Relaxed crystal structures

Sr2Mg2As3 (C2/m), relaxed in r2SCAN:
{"group": "C2/m", "cell": {"a": 16.486, "b": 4.427, "c": 12.353, "beta": 126.07}, "sites": [["Sr", "4i", 0.1138, 0, 0.4634], ["Sr", "4i", 0.2305, 0, 0.8314], ["Mg", "4i", 0.0875, 0, 0.1557], ["Mg", "4i", 0.4599, 0, 0.1832], ["As", "4i", 0.1168, 0, 0.965], ["As", "4i", 0.3467, 0, 0.6962], ["As", "4i", 0.426, 0, 0.3784]]}

Ca2Mg2As3 (C2/m), relaxed in r2SCAN:
{"group": "C2/m", "cell": {"a": 15.813, "b": 4.328, "c": 11.949, "beta": 125.87}, "sites": [["Ca", "4i", 0.1178, 0, 0.4682], ["Ca", "4i", 0.2314, 0, 0.8289], ["Mg", "4i", 0.0876, 0, 0.1591], ["Mg", "4i", 0.4527, 0, 0.1828], ["As", "4i", 0.1261, 0, 0.9732], ["As", "4i", 0.3456, 0, 0.6874], ["As", "4i", 0.4174, 0, 0.3791]]}

Y5AuTe4 (P-1), relaxed in r2SCAN:
{"group": "P-1", "cell": {"a": 7.573, "b": 8.721, "c": 9.728, "alpha": 76.39, "beta": 74.43, "gamma": 73.1}, "sites": [["Y", "2i", 0.0074, 0.247, 0.0225], ["Y", "2i", 0.1783, 0.0417, 0.5863], ["Y", "2i", 0.1803, 0.5761, 0.6031], ["Y", "2i", 0.3767, 0.3339, 0.2082], ["Y", "2i", 0.3768, 0.8723, 0.2058], ["Au", "2i", 0.1, 0.1504, 0.2986], ["Te", "2i", 0.0956, 0.6514, 0.2892], ["Te", "2i", 0.2957, 0.953, 0.8935], ["Te", "2i", 0.3191, 0.4478, 0.8923], ["Te", "2i", 0.4814, 0.2573, 0.5078]]}
